Relaxed structures from a DFT study of a Ga dangling bond (backed by three N) near the interface of SiO2 on GaN(1-100)

They can include metastable forms and reference structures, such as a clean host or a free molecule. Learned potentials proposed many of the starting structures, and made any amorphous part.

A periodic cell (Ga160H7N160O140Si70, net moment 1 μB), relaxed in HSE06:
537
Lattice="12.7344 10.3688 0 -12.7344 10.3688 0 -0.7418 0.9081 25.2844" pbc="T T T"
N -1.84 4.702 0.424
N -1.839 15.073 0.423
Ga -1.83 2.728 0.6
N 4.573 4.837 0.63
Ga 1.394 8.047 0.601
N 10.851 9.89 0.649
N -11.272 10.034 0.608
N 1.461 10.038 0.606
Ga -1.829 13.098 0.6
N 4.574 15.205 0.637
Ga 1.392 18.412 0.609
Ga 1.404 2.793 0.693
N -5.02 4.61 0.705
N 1.396 4.746 0.675
Ga -1.801 7.935 0.658
Ga -4.996 8.018 0.703
Ga 7.737 8.017 0.702
N -1.883 9.89 0.654
Ga 1.404 13.165 0.697
N -5.021 14.979 0.702
N 1.396 15.117 0.679
Ga -1.803 18.305 0.66
Ga -8.184 8.055 0.809
Ga 4.551 8.056 0.808
N -8.114 10.01 0.833
N 4.62 10.012 0.835
Ga -8.142 13.248 0.807
Ga 4.593 13.248 0.811
N -5.037 9.988 0.911
N 7.696 9.987 0.911
Ga -5.003 13.065 0.946
Ga 7.731 13.065 0.947
Ga -0.215 0.237 1.501
Ga -3.395 5.363 1.549
Ga -0.251 5.424 1.474
Ga -0.215 10.608 1.503
Ga -3.396 15.732 1.548
Ga -0.252 15.793 1.477
N -0.224 2.187 1.578
Ga 2.968 5.48 1.596
N -3.391 7.312 1.631
N -0.181 7.377 1.589
N -0.224 12.558 1.581
Ga 2.969 15.848 1.601
N -3.393 17.68 1.631
N -0.185 17.746 1.593
Ga -6.564 5.425 1.656
Ga 6.17 5.425 1.653
N -6.575 7.368 1.691
N 2.919 7.422 1.673
N 6.158 7.368 1.69
Ga -9.748 10.649 1.696
Ga -3.387 10.581 1.727
Ga 9.347 10.58 1.725
Ga 2.985 10.651 1.697
N -3.33 12.525 1.728
N 9.403 12.525 1.728
N -9.752 12.6 1.688
N 2.982 12.601 1.691
N 2.919 17.79 1.677
Ga -6.588 10.636 1.84
Ga 6.146 10.636 1.842
N -6.622 12.575 1.836
N 6.113 12.575 1.839
Ga -0.224 2.822 3.418
N -3.386 4.774 3.421
N -0.229 4.786 3.352
N 2.972 4.81 3.436
Ga -0.201 8.006 3.425
N -0.206 9.971 3.379
Ga -0.224 13.191 3.421
N -3.385 15.143 3.421
N -0.229 15.154 3.355
N 2.972 15.178 3.44
Ga -0.202 18.375 3.428
N -0.207 20.34 3.378
Ga -3.363 2.821 3.523
Ga 2.967 2.853 3.506
Ga -9.793 8.024 3.505
Ga -6.576 7.998 3.527
Ga -3.383 7.97 3.469
Ga 2.941 8.024 3.502
Ga 6.159 7.998 3.527
Ga 9.351 7.97 3.469
N -3.382 9.929 3.529
N 9.352 9.928 3.526
N -9.768 9.981 3.503
N 2.966 9.981 3.503
Ga -3.362 13.19 3.523
Ga 2.967 13.222 3.51
N -6.581 15.17 3.495
N 6.153 15.17 3.498
N -6.586 9.948 3.613
N 6.148 9.948 3.614
Ga -6.585 13.22 3.61
Ga 6.149 13.22 3.612
Ga -1.788 5.418 4.348
Ga 1.353 5.427 4.341
Ga -1.789 15.787 4.349
Ga 1.352 15.796 4.344
N -1.773 2.179 4.412
N 1.357 2.205 4.38
Ga -4.965 5.42 4.393
Ga 4.548 5.441 4.402
N -8.195 7.387 4.427
N -4.97 7.365 4.423
N -1.775 7.368 4.389
N 1.356 7.379 4.414
N 4.539 7.387 4.426
N 7.763 7.365 4.422
Ga -11.382 10.617 4.373
Ga -1.771 10.59 4.384
Ga 1.353 10.617 4.375
Ga 10.963 10.59 4.382
N -1.773 12.548 4.414
N -4.959 12.555 4.449
N 1.357 12.573 4.384
N 7.776 12.555 4.45
Ga -4.965 15.789 4.392
Ga 4.548 15.81 4.405
N -1.777 17.737 4.391
N 1.356 17.748 4.416
Ga -8.194 10.615 4.46
Ga -4.964 10.595 4.455
Ga 4.539 10.614 4.461
Ga 7.771 10.595 4.454
N -8.197 12.57 4.459
N 4.537 12.57 4.462
Ga -1.793 2.827 6.237
Ga 1.363 2.833 6.219
N -4.972 4.784 6.234
N -1.796 4.784 6.2
N 1.364 4.79 6.192
N 4.56 4.794 6.239
Ga -1.777 8.006 6.234
N -11.366 9.972 6.214
N -1.781 9.961 6.226
N 1.369 9.972 6.216
N 10.952 9.96 6.224
Ga -1.792 13.196 6.24
Ga 1.363 13.202 6.222
N -4.971 15.152 6.233
N -1.796 15.153 6.202
N 1.364 15.159 6.195
N 4.559 15.163 6.242
Ga -1.778 18.375 6.235
Ga -8.188 8.015 6.268
Ga -4.975 8.007 6.26
Ga 1.371 8.016 6.25
Ga 4.546 8.015 6.267
Ga 7.76 8.007 6.259
N -8.189 9.966 6.275
N -4.974 9.96 6.278
N 4.545 9.966 6.277
N 7.761 9.96 6.276
Ga -8.181 13.209 6.274
Ga -4.966 13.198 6.272
Ga 4.552 13.209 6.277
Ga 7.767 13.198 6.273
Ga 1.371 18.384 6.252
Ga -0.216 5.424 7.146
Ga 2.951 5.43 7.137
N -9.784 12.562 7.146
Ga -0.216 15.792 7.149
Ga 2.951 15.799 7.14
N -0.214 2.189 7.155
Ga -3.377 5.419 7.154
N -6.586 7.375 7.167
N -3.367 7.371 7.156
N -0.198 7.377 7.203
N 2.953 7.383 7.201
N 6.149 7.375 7.166
Ga -9.787 10.607 7.162
Ga -6.583 10.604 7.162
Ga -3.369 10.602 7.159
Ga -0.204 10.602 7.161
Ga 2.948 10.607 7.166
Ga 6.152 10.605 7.161
Ga 9.365 10.602 7.157
N -6.571 12.562 7.164
N -3.376 12.559 7.184
N -0.214 12.558 7.159
N 2.95 12.562 7.15
N 6.163 12.563 7.165
N 9.358 12.559 7.182
Ga -6.568 15.793 7.151
Ga -3.376 15.787 7.155
Ga 6.165 15.793 7.153
N -3.368 17.739 7.158
N -0.199 17.745 7.204
N 2.952 17.751 7.202
Ga -0.206 20.971 7.157
Ga -0.222 2.832 8.98
N -3.38 4.782 8.996
N -0.22 4.79 8.989
N 2.955 4.791 8.969
Ga -6.591 8.012 9.005
Ga -3.362 8.013 8.987
Ga 6.145 8.012 9.004
N -9.778 9.966 8.991
N -6.589 9.962 8.983
N -3.379 9.969 8.99
N -0.201 9.963 8.995
N 2.956 9.967 8.995
N 6.148 9.963 8.981
N 9.356 9.968 8.988
Ga -9.774 13.201 8.967
Ga -6.568 13.206 8.991
Ga -3.389 13.2 9.022
Ga -0.221 13.2 8.985
Ga 2.961 13.202 8.972
Ga 6.166 13.206 8.994
Ga 9.344 13.2 9.02
N -6.562 15.158 8.99
N -3.379 15.15 8.998
N -0.219 15.158 8.993
N 2.954 15.16 8.972
N 6.171 15.159 8.993
Ga -3.363 18.381 8.988
N -0.204 20.33 8.989
Ga -0.179 8.014 9.056
Ga 2.957 8.021 9.056
Ga -0.18 18.381 9.057
Ga 2.956 18.389 9.058
N -1.799 2.197 9.938
N 1.37 2.174 9.859
Ga -4.965 5.403 9.935
Ga -1.803 5.41 9.948
Ga 4.559 5.434 9.871
Ga 1.371 5.451 9.906
N -4.969 7.356 9.858
N -1.78 7.364 9.95
N 7.765 7.356 9.861
Ga -11.355 10.577 9.935
Ga -8.183 10.589 9.906
Ga -4.996 10.62 9.872
Ga -1.786 10.605 9.91
Ga 1.384 10.578 9.946
Ga 4.553 10.59 9.905
Ga 7.74 10.62 9.871
Ga 10.947 10.605 9.907
N 1.371 12.543 9.867
N -8.168 12.551 9.864
N -4.993 12.577 9.95
N -1.799 12.566 9.942
N 4.566 12.551 9.868
Ga -4.965 15.771 9.935
Ga 1.371 15.818 9.911
Ga 4.558 15.804 9.876
N -8.184 7.386 9.979
N 4.552 7.384 9.973
N 7.742 12.577 9.95
Ga -1.803 15.777 9.952
N -1.781 17.732 9.951
N 1.401 7.396 10.077
N 1.401 17.764 10.08
Ga 1.377 2.867 11.635
Ga -4.963 8.032 11.642
Ga 7.773 8.031 11.645
Ga 1.38 13.23 11.645
N 1.362 4.829 11.714
N 4.563 4.799 11.675
N 4.55 9.947 11.722
N 10.951 9.95 11.721
N -8.202 9.955 11.725
N -5.014 9.977 11.669
N -1.786 9.951 11.725
N 7.729 9.976 11.668
Ga -8.179 13.211 11.663
Ga 4.554 13.206 11.669
N 1.363 15.195 11.72
N 4.561 15.165 11.678
Ga -1.792 2.846 11.774
N -4.946 4.773 11.797
N -1.827 4.794 11.8
Ga -8.159 8.02 11.843
Ga -1.776 8.003 11.771
Ga 4.581 8.017 11.835
N -11.348 9.928 11.757
N 1.387 9.924 11.775
Ga -5.019 13.2 11.811
Ga -1.791 13.214 11.779
Ga 7.717 13.2 11.812
N -4.946 15.142 11.796
N -1.826 15.162 11.806
Ga -1.776 18.37 11.773
Ga 1.411 8.005 12.012
Ga 1.411 18.377 12.014
N -9.783 12.592 12.515
N 2.953 12.583 12.529
N -0.162 2.144 12.609
N -6.484 7.328 12.604
N 6.25 7.33 12.614
N -3.415 7.422 12.643
Ga -3.41 10.579 12.587
Ga 9.329 10.578 12.588
N -3.396 12.512 12.637
N -0.164 12.51 12.616
N 9.34 12.511 12.636
Ga -6.587 15.742 12.649
Ga 6.146 15.74 12.649
N -3.414 17.788 12.647
Ga -0.213 5.366 12.746
Ga 2.986 5.402 12.652
Ga -6.6 10.542 12.662
Ga -0.203 10.542 12.696
Ga 6.143 10.544 12.659
Ga -9.773 10.611 12.713
N -6.642 12.507 12.721
N 6.095 12.505 12.723
Ga 2.986 15.772 12.658
Ga -0.201 20.912 12.688
Ga -3.39 5.442 12.807
Ga 2.979 10.58 12.771
Ga -0.211 15.732 12.753
Ga -3.391 15.808 12.81
N -0.244 7.32 12.906
N -0.242 17.688 12.908
N 3.1 7.365 13.081
N 3.103 17.732 13.102
H -3.369 12.781 13.621
H 9.37 12.781 13.619
Si 0.041 2.76 14.238
O -0.178 4.339 14.245
O 2.886 4.439 14.152
Si -6.362 7.961 14.248
Si -3.521 8.181 14.248
O -6.64 9.529 14.18
O 6.114 9.545 14.184
O -3.58 9.773 14.182
O 9.164 9.769 14.183
H -9.849 10.276 14.196
Si 0.043 13.123 14.246
Si -9.839 13.224 14.157
Si 2.896 13.223 14.166
O -6.754 14.776 14.177
O 2.884 14.807 14.159
O 5.978 14.769 14.175
Si 6.374 7.973 14.255
O -0.225 9.61 14.268
Si -6.98 13.206 14.325
Si 5.754 13.2 14.327
O -0.176 14.702 14.252
Si -3.518 18.546 14.252
O -0.233 19.983 14.261
Si -0.589 8.074 14.51
Si -0.587 18.447 14.511
O -3.258 5.057 14.587
O -3.275 15.416 14.59
O 1.509 2.293 14.774
O -8.461 12.715 14.812
O 1.512 12.652 14.782
O 4.272 12.708 14.82
O -7.523 7.071 14.937
Si 3.616 7.518 14.853
O -4.907 7.599 14.883
O 7.828 7.6 14.887
O -2.134 7.76 14.931
Si 3.636 17.848 14.881
O -2.13 18.121 14.933
O -1.086 1.938 15.048
O 5.193 7.12 14.952
O -1.078 12.297 15.06
O -6.065 12.531 15.436
O 6.664 12.53 15.444
O 3.634 8.981 15.608
O -9.036 8.911 15.679
O 2.83 6.484 15.807
O 0.148 7.384 15.759
O 2.846 16.821 15.837
O 0.159 17.769 15.761
Si -3.372 4.734 16.156
Si -3.378 15.093 16.16
O -4.835 4.158 16.486
O -4.838 14.521 16.508
Si -1.37 2.315 16.588
O -2.349 3.564 16.594
Si -1.369 12.678 16.598
O -2.356 13.92 16.589
Si -5.47 13.09 16.824
Si 7.264 13.104 16.823
Si 3.872 9.213 17.224
O -4.494 11.871 17.154
O 8.237 11.886 17.161
O 0.03 2.731 17.258
O -3.134 5.89 17.258
Si -8.832 9.159 17.285
O 0.026 13.105 17.274
O -3.123 16.251 17.256
Si 2.785 6.447 17.438
Si 0.089 7.595 17.375
O -1.964 11.419 17.408
O 10.769 11.423 17.393
Si 0.094 17.971 17.379
Si 2.78 16.788 17.467
O 0.38 9.172 17.576
O -9.934 10.291 17.641
O 2.76 10.324 17.611
O 0.398 19.545 17.59
O 1.252 6.609 17.921
O 3.629 7.751 17.894
O 1.242 16.969 17.929
O -9.102 7.705 17.958
O -7.45 9.626 18.01
O 5.258 9.68 17.951
O 3.426 5.137 18.126
O -6.446 13.348 18.065
O 6.297 13.386 18.068
O 3.404 15.465 18.144
O -1.253 7.288 18.194
Si -3.374 11.468 18.2
Si 9.364 11.472 18.193
O -1.254 17.67 18.19
Si -11.285 9.998 18.482
Si 1.426 9.998 18.469
Si -2.623 6.555 18.631
Si -2.618 16.926 18.627
Si 0.447 2.522 18.8
O -3.702 10.046 18.806
O 9.04 10.043 18.784
Si 0.429 12.879 18.819
O 1.655 3.496 19.083
O -3.795 7.536 19.145
O 0.798 11.337 19.067
O -11.893 11.356 19.057
O 1.65 13.825 19.132
O -3.796 17.903 19.133
Si 3.103 4.078 19.32
O -3.314 12.624 19.33
O 9.434 12.621 19.33
Si 3.101 14.409 19.342
O -8.578 13.24 19.395
O 4.16 13.206 19.393
Si 5.622 9.886 19.547
Si -7 12.959 19.52
Si 5.745 12.962 19.514
O 1.853 9.013 19.649
Si -7.11 9.869 19.604
O 1.849 19.388 19.677
O -0.762 2.946 19.761
Si -4.18 8.926 19.845
Si 8.547 8.928 19.82
O -6.713 11.414 19.829
O 6.06 11.417 19.794
O -0.781 13.318 19.771
O -2.306 5.622 19.94
O -2.303 15.997 19.939
O 6.928 9.01 19.989
O -5.793 9.016 20.052
Si -2.118 2.406 20.426
Si -2.138 12.78 20.434
O -8.423 9.587 20.53
O 4.309 9.621 20.479
O -6.329 13.801 20.736
O 6.396 13.798 20.745
O 3.099 4.75 20.778
Si -9.815 8.796 20.844
Si 2.928 8.82 20.817
O 3.121 15.079 20.801
O 3.364 7.293 20.927
O 3.331 17.629 20.932
O -1.848 11.302 20.976
O 10.908 11.292 20.959
O -4.565 5.331 21.166
O 5.48 5.823 21.225
O -3.31 9.119 21.214
O 9.407 9.13 21.196
O -4.568 15.717 21.163
O 5.482 16.195 21.232
Si -2.964 5.089 21.329
Si -2.969 15.469 21.327
O -2.624 3.511 21.482
Si 3.885 5.921 21.523
O -2.644 13.889 21.485
Si -6.038 15.167 21.544
Si 6.695 15.164 21.549
Si 3.885 16.272 21.533
O -0.673 9.01 21.775
Si -2.021 9.927 21.799
O -0.688 19.364 21.782
Si -2.03 20.293 21.788
O -10.685 9.166 22.143
O 2.062 9.198 22.117
O -2.387 5.767 22.717
O -2.387 16.144 22.715
Si 0.589 9.316 22.782
Si 0.573 19.666 22.794
O 3.485 5.809 23.099
O -12.427 10.88 23.128
O 0.313 10.897 23.119
O 3.489 16.165 23.11
O -6.027 15.052 23.167
O 6.707 15.053 23.172
O -2.21 10.423 23.319
O 10.513 10.431 23.303
O -4.523 11.046 23.838
O 8.206 11.045 23.838
O -7.308 11.074 23.899
O 5.424 11.073 23.899
O -10.107 11.261 23.856
O 2.627 11.265 23.859
O -4.461 6.608 23.96
O -4.462 16.975 23.959
Si -2.856 6.464 24.112
O -7.103 6.817 24.142
O 5.632 6.816 24.137
O 0.569 8.453 24.142
Si -2.857 16.836 24.112
O 0.549 18.805 24.155
Si -5.832 5.855 24.26
Si -2.99 11.403 24.296
Si 9.74 11.404 24.291
Si -11.64 11.658 24.271
Si 1.095 11.667 24.271
Si -5.833 16.222 24.257
O -2.65 2.597 24.374
O 0.788 2.851 24.376
Si 4.041 6.623 24.368
O -2.288 7.919 24.383
O -2.644 12.965 24.376
O 0.79 13.228 24.378
Si 4.041 16.989 24.374
O -2.295 18.293 24.382
O -9.255 8.097 24.529
O 3.483 8.101 24.526
H -5.695 8.733 24.473
H 7.037 8.731 24.472
Si -8.705 11.67 24.509
Si 4.029 11.672 24.512
Si -5.875 11.54 24.553
Si 6.856 11.539 24.554
O -8.661 13.262 24.552
O 4.074 13.264 24.555
O -5.787 13.111 24.668
O 6.945 13.11 24.669
H 0.686 5.986 24.993
H 0.686 16.359 24.998
